Relaxed crystal structures

YNb31N32 (Pm-3m), relaxed in r2SCAN:
{"group": "Pm-3m", "cell": {"a": 8.848}, "sites": [["Y", "1a", 0, 0, 0], ["Nb", "1b", 0.5, 0.5, 0.5], ["Nb", "3c", 0, 0.5, 0.5], ["Nb", "3d", 0.5, 0, 0], ["Nb", "12i", 0, 0.253, 0.253], ["Nb", "12j", 0.5, 0.2497, 0.2497], ["N", "6e", 0.2573, 0, 0], ["N", "6f", 0.2502, 0.5, 0.5], ["N", "8g", 0.2501, 0.2501, 0.2501], ["N", "12h", 0.2494, 0.5, 0]]}

AgNb31N32 (Pm-3m), relaxed in r2SCAN:
{"group": "Pm-3m", "cell": {"a": 8.836}, "sites": [["Ag", "1a", 0, 0, 0], ["Nb", "1b", 0.5, 0.5, 0.5], ["Nb", "3c", 0, 0.5, 0.5], ["Nb", "3d", 0.5, 0, 0], ["Nb", "12i", 0, 0.2494, 0.2494], ["Nb", "12j", 0.5, 0.2505, 0.2505], ["N", "6e", 0.2579, 0, 0], ["N", "6f", 0.2502, 0.5, 0.5], ["N", "8g", 0.2498, 0.2498, 0.2498], ["N", "12h", 0.2489, 0.5, 0]]}

RhNb31N32 (Pm-3m), relaxed in r2SCAN:
{"group": "Pm-3m", "cell": {"a": 8.82}, "sites": [["Rh", "1a", 0, 0, 0], ["Nb", "1b", 0.5, 0.5, 0.5], ["Nb", "3c", 0, 0.5, 0.5], ["Nb", "3d", 0.5, 0, 0], ["Nb", "12i", 0, 0.2491, 0.2491], ["Nb", "12j", 0.5, 0.2502, 0.2502], ["N", "6e", 0.2474, 0, 0], ["N", "6f", 0.2501, 0.5, 0.5], ["N", "8g", 0.2498, 0.2498, 0.2498], ["N", "12h", 0.2495, 0.5, 0]]}

SrNb31N32 (Pm-3m), relaxed in r2SCAN:
{"group": "Pm-3m", "cell": {"a": 8.861}, "sites": [["Sr", "1a", 0, 0, 0], ["Nb", "1b", 0.5, 0.5, 0.5], ["Nb", "3c", 0, 0.5, 0.5], ["Nb", "3d", 0.5, 0, 0], ["Nb", "12i", 0, 0.253, 0.253], ["Nb", "12j", 0.5, 0.25, 0.25], ["N", "6e", 0.2636, 0, 0], ["N", "6f", 0.2502, 0.5, 0.5], ["N", "8g", 0.25, 0.25, 0.25], ["N", "12h", 0.2488, 0.5, 0]]}

ScNb31N32 (Pm-3m), relaxed in PBEsol:
{"group": "Pm-3m", "cell": {"a": 8.762}, "sites": [["Sc", "1a", 0, 0, 0], ["Nb", "1b", 0.5, 0.5, 0.5], ["Nb", "3c", 0, 0.5, 0.5], ["Nb", "3d", 0.5, 0, 0], ["Nb", "12i", 0, 0.2505, 0.2505], ["Nb", "12j", 0.5, 0.2501, 0.2501], ["N", "6e", 0.2482, 0, 0], ["N", "6f", 0.2501, 0.5, 0.5], ["N", "8g", 0.25, 0.25, 0.25], ["N", "12h", 0.2499, 0.5, 0]]}

MnNb31N32 (Pm-3m), relaxed in r2SCAN:
{"group": "Pm-3m", "cell": {"a": 8.803}, "sites": [["Mn", "1a", 0, 0, 0], ["Nb", "1b", 0.5, 0.5, 0.5], ["Nb", "3c", 0, 0.5, 0.5], ["Nb", "3d", 0.5, 0, 0], ["Nb", "12i", 0, 0.2475, 0.2475], ["Nb", "12j", 0.5, 0.2505, 0.2505], ["N", "6e", 0.2405, 0, 0], ["N", "6f", 0.25, 0.5, 0.5], ["N", "8g", 0.2498, 0.2498, 0.2498], ["N", "12h", 0.2502, 0.5, 0]]}

TiNb31N32 (Pm-3m), relaxed in r2SCAN:
{"group": "Pm-3m", "cell": {"a": 8.812}, "sites": [["Ti", "1a", 0, 0, 0], ["Nb", "1b", 0.5, 0.5, 0.5], ["Nb", "3c", 0, 0.5, 0.5], ["Nb", "3d", 0.5, 0, 0], ["Nb", "12i", 0, 0.2491, 0.2491], ["Nb", "12j", 0.5, 0.2501, 0.2501], ["N", "6e", 0.2441, 0, 0], ["N", "6f", 0.2499, 0.5, 0.5], ["N", "8g", 0.25, 0.25, 0.25], ["N", "12h", 0.2504, 0.5, 0]]}

PdNb31N32 (Pm-3m), relaxed in r2SCAN:
{"group": "Pm-3m", "cell": {"a": 8.83}, "sites": [["Pd", "1a", 0, 0, 0], ["Nb", "1b", 0.5, 0.5, 0.5], ["Nb", "3c", 0, 0.5, 0.5], ["Nb", "3d", 0.5, 0, 0], ["Nb", "12i", 0, 0.2473, 0.2473], ["Nb", "12j", 0.5, 0.2503, 0.2503], ["N", "6e", 0.2552, 0, 0], ["N", "6f", 0.2503, 0.5, 0.5], ["N", "8g", 0.25, 0.25, 0.25], ["N", "12h", 0.2494, 0.5, 0]]}

CaNb31N32 (Pm-3m), relaxed in r2SCAN:
{"group": "Pm-3m", "cell": {"a": 8.837}, "sites": [["Ca", "1a", 0, 0, 0], ["Nb", "1b", 0.5, 0.5, 0.5], ["Nb", "3c", 0, 0.5, 0.5], ["Nb", "3d", 0.5, 0, 0], ["Nb", "12i", 0, 0.2508, 0.2508], ["Nb", "12j", 0.5, 0.2501, 0.2501], ["N", "6e", 0.2556, 0, 0], ["N", "6f", 0.25, 0.5, 0.5], ["N", "8g", 0.25, 0.25, 0.25], ["N", "12h", 0.2494, 0.5, 0]]}
